Relaxed structures: P63mc GaN(10-10) on Pnma SrIn2O4(101)

3 cells of GaN(10-10) on 1 of SrIn2O4(101), with [1-210] along [010]; the film is strained by +2.9% and −2.6% in the plane and −0.3% along its normal. The learned potential PET-MAD placed the film on the substrate, for up to three pairs of terminations. DFT then relaxed up to 6 Å on each side of the interface, with the rest of the substrate held and the rest of the film rigid, and the same atoms of each slab alone.

The interface (42 Ga, 24 In, 42 N, 48 O and 12 Sr atoms), relaxed in r2SCAN+rVV10:
168
Lattice="3.2748 0 0 0 15.1403 0 0 0 56" pbc="T T F"
O 0.818 3.877 7.199
O 0.825 7.509 7.416
In 2.455 2.567 7.73
Sr 2.459 5.76 7.835
O 0.818 1.218 8.323
In 0.818 8.893 8.77
O 0.819 10.996 9.143
In 2.457 12.253 9.729
O 2.456 3.165 9.789
O 0.819 5.913 9.99
Sr 2.456 0.645 10.137
O 2.456 8.71 10.177
O 0.819 13.625 10.172
In 0.819 3.832 10.891
In 2.457 6.667 11.227
Sr 0.819 9.859 11.823
O 2.456 11.816 11.817
O 0.818 1.869 12.02
O 2.457 4.697 12.164
O 0.819 7.322 12.493
In 0.819 13.227 12.458
O 2.456 14.523 12.838
In 2.456 1.473 13.429
O 2.456 9.432 13.62
Sr 0.819 4.97 14.012
In 0.819 8.151 14.475
O 0.819 12.355 14.487
O 2.456 3.172 14.738
O 0.819 0.831 14.828
O 2.456 6.787 15.08
In 2.456 10.992 15.092
Sr 2.456 14.173 15.555
O 0.819 9.711 15.946
In 0.819 2.53 16.138
O 0.819 4.62 16.729
In 2.456 5.968 17.119
O 2.456 11.904 17.064
O 0.819 14.543 17.457
O 2.456 2.146 17.579
O 0.819 7.339 17.77
Sr 2.456 9.276 17.836
In 0.819 12.502 18.334
In 2.456 0.26 18.709
Sr 0.819 3.486 19.206
O 2.456 5.423 19.273
O 0.819 10.616 19.463
O 2.456 13.36 19.586
In 0.819 6.794 19.924
O 0.819 0.858 19.979
O 2.456 8.142 20.314
In 2.456 10.232 20.905
O 2.456 3.051 21.097
Sr 0.819 13.729 21.488
In 0.819 1.77 21.951
O 0.819 5.974 21.963
O 2.456 11.931 22.215
O 0.819 9.59 22.304
O 2.456 0.406 22.556
In 2.456 4.611 22.568
Sr 2.456 7.792 23.031
O 0.819 3.33 23.422
In 0.819 11.289 23.614
O 0.803 13.394 24.229
O 2.471 5.518 24.535
In 2.436 14.73 24.578
O 0.846 8.096 24.977
O 2.456 10.888 25.017
O 0.794 0.963 25.202
Sr 2.448 2.918 25.246
In 0.847 6.082 25.846
In 2.487 8.983 26.233
Sr 0.743 12.252 26.682
O 0.793 4.107 26.811
O 2.418 14.287 26.807
O 2.536 6.815 27.182
In 0.774 0.517 27.313
O 0.849 9.632 27.387
O 2.405 1.767 27.766
In 2.326 3.797 28.315
O 2.31 11.812 28.493
Sr 1.101 7.271 29.164
In 0.671 10.752 29.311
O 0.649 4.256 29.546
O 2.846 8.967 29.859
N 0.283 1.166 31.42
Ga 0.321 4.438 31.442
N 0.189 6.329 31.467
N 0.317 11.187 31.459
Ga 0.068 9.266 31.667
Ga 0.28 14.515 31.712
Ga 1.92 1.799 32.204
N 1.951 3.733 32.259
Ga 1.935 11.793 32.295
N 1.919 13.735 32.314
Ga 1.835 6.787 32.394
N 1.722 8.712 32.485
N 1.901 1.188 34.153
Ga 1.908 4.264 34.168
N 1.865 6.191 34.244
N 1.902 11.276 34.2
Ga 1.901 14.406 34.221
Ga 1.827 9.339 34.283
Ga 0.262 1.756 35.066
N 0.267 3.685 35.067
Ga 0.227 6.786 35.102
N 0.195 8.73 35.122
Ga 0.259 11.852 35.089
N 0.262 13.793 35.071
N 0.245 1.173 36.947
Ga 0.246 4.281 36.935
N 0.245 6.22 36.947
Ga 0.246 9.328 36.935
N 0.245 11.267 36.947
Ga 0.246 14.375 36.935
Ga 1.883 1.758 37.842
N 1.884 3.696 37.83
Ga 1.883 6.805 37.842
N 1.884 8.743 37.83
Ga 1.883 11.851 37.842
N 1.884 13.79 37.83
N 1.883 1.173 39.696
Ga 1.884 4.281 39.684
N 1.883 6.22 39.696
Ga 1.884 9.328 39.684
N 1.883 11.267 39.696
Ga 1.884 14.375 39.684
Ga 0.245 1.758 40.59
N 0.246 3.696 40.579
Ga 0.245 6.805 40.59
N 0.246 8.743 40.579
Ga 0.245 11.851 40.59
N 0.246 13.79 40.579
N 0.245 1.173 42.444
Ga 0.246 4.281 42.433
N 0.245 6.22 42.444
Ga 0.246 9.328 42.433
N 0.245 11.267 42.444
Ga 0.246 14.375 42.433
Ga 1.883 1.758 43.339
N 1.884 3.696 43.328
Ga 1.883 6.805 43.339
N 1.884 8.743 43.328
Ga 1.883 11.851 43.339
N 1.884 13.79 43.328
N 1.884 1.163 45.192
Ga 1.885 4.268 45.191
N 1.884 6.21 45.192
Ga 1.885 9.314 45.191
N 1.884 11.256 45.192
Ga 1.885 14.361 45.191
Ga 0.247 1.772 46.033
Ga 0.247 6.819 46.033
Ga 0.247 11.866 46.033
N 0.247 3.699 46.072
N 0.247 8.746 46.072
N 0.247 13.793 46.072
N 0.248 1.145 47.939
N 0.248 6.192 47.939
N 0.248 11.239 47.939
Ga 0.249 4.262 48.004
Ga 0.249 9.309 48.004
Ga 0.249 14.356 48.004
Ga 1.885 1.903 48.545
Ga 1.885 6.95 48.545
Ga 1.885 11.997 48.545
N 1.886 3.699 48.792
N 1.886 8.745 48.792
N 1.886 13.792 48.792

The strained slab of P63mc GaN(10-10) alone (42 Ga and 42 N atoms), relaxed in r2SCAN+rVV10:
84
Lattice="3.2748 0 0 0 15.1403 0 0 0 30.72" pbc="T T F"
N 0.247 1.188 6.716
N 0.247 6.234 6.716
N 0.247 11.281 6.716
Ga 0.247 4.437 6.94
Ga 0.247 9.484 6.94
Ga 0.247 14.531 6.94
Ga 1.885 1.751 7.489
Ga 1.885 6.798 7.489
Ga 1.885 11.845 7.489
N 1.885 3.683 7.558
N 1.885 8.73 7.558
N 1.885 13.776 7.558
N 1.884 1.19 9.43
N 1.884 6.236 9.43
N 1.884 11.283 9.43
Ga 1.885 4.312 9.459
Ga 1.885 9.359 9.459
Ga 1.885 14.405 9.459
Ga 0.247 1.76 10.304
N 0.247 3.702 10.305
Ga 0.247 6.807 10.304
N 0.247 8.749 10.305
Ga 0.247 11.854 10.304
N 0.247 13.796 10.305
N 0.246 1.188 12.17
Ga 0.247 4.296 12.158
N 0.246 6.235 12.17
Ga 0.247 9.342 12.158
N 0.246 11.281 12.17
Ga 0.247 14.389 12.158
Ga 1.883 1.772 13.064
N 1.885 3.711 13.053
Ga 1.883 6.819 13.064
N 1.885 8.758 13.053
Ga 1.883 11.866 13.064
N 1.885 13.805 13.053
N 1.883 1.188 14.919
Ga 1.884 4.296 14.907
N 1.883 6.235 14.919
Ga 1.884 9.342 14.907
N 1.883 11.281 14.919
Ga 1.884 14.389 14.907
Ga 0.246 1.772 15.813
N 0.247 3.711 15.802
Ga 0.246 6.819 15.813
N 0.247 8.758 15.802
Ga 0.246 11.866 15.813
N 0.247 13.805 15.802
N 0.246 1.188 17.667
Ga 0.247 4.296 17.655
N 0.246 6.235 17.667
Ga 0.247 9.342 17.655
N 0.246 11.281 17.667
Ga 0.247 14.389 17.655
Ga 1.883 1.772 18.562
N 1.885 3.711 18.55
Ga 1.883 6.819 18.562
N 1.885 8.758 18.55
Ga 1.883 11.866 18.562
N 1.885 13.805 18.55
N 1.884 1.177 20.415
Ga 1.886 4.282 20.414
N 1.884 6.224 20.415
Ga 1.886 9.329 20.414
N 1.884 11.271 20.415
Ga 1.886 14.376 20.414
Ga 0.247 1.787 21.256
N 0.248 3.714 21.295
Ga 0.247 6.833 21.256
N 0.248 8.761 21.295
Ga 0.247 11.88 21.256
N 0.248 13.807 21.295
N 0.248 1.159 23.162
Ga 0.25 4.277 23.226
N 0.248 6.206 23.162
Ga 0.25 9.324 23.226
N 0.248 11.253 23.162
Ga 0.25 14.37 23.226
Ga 1.886 1.918 23.768
Ga 1.886 6.965 23.768
Ga 1.886 12.012 23.768
N 1.887 3.713 24.015
N 1.887 8.76 24.015
N 1.887 13.807 24.015
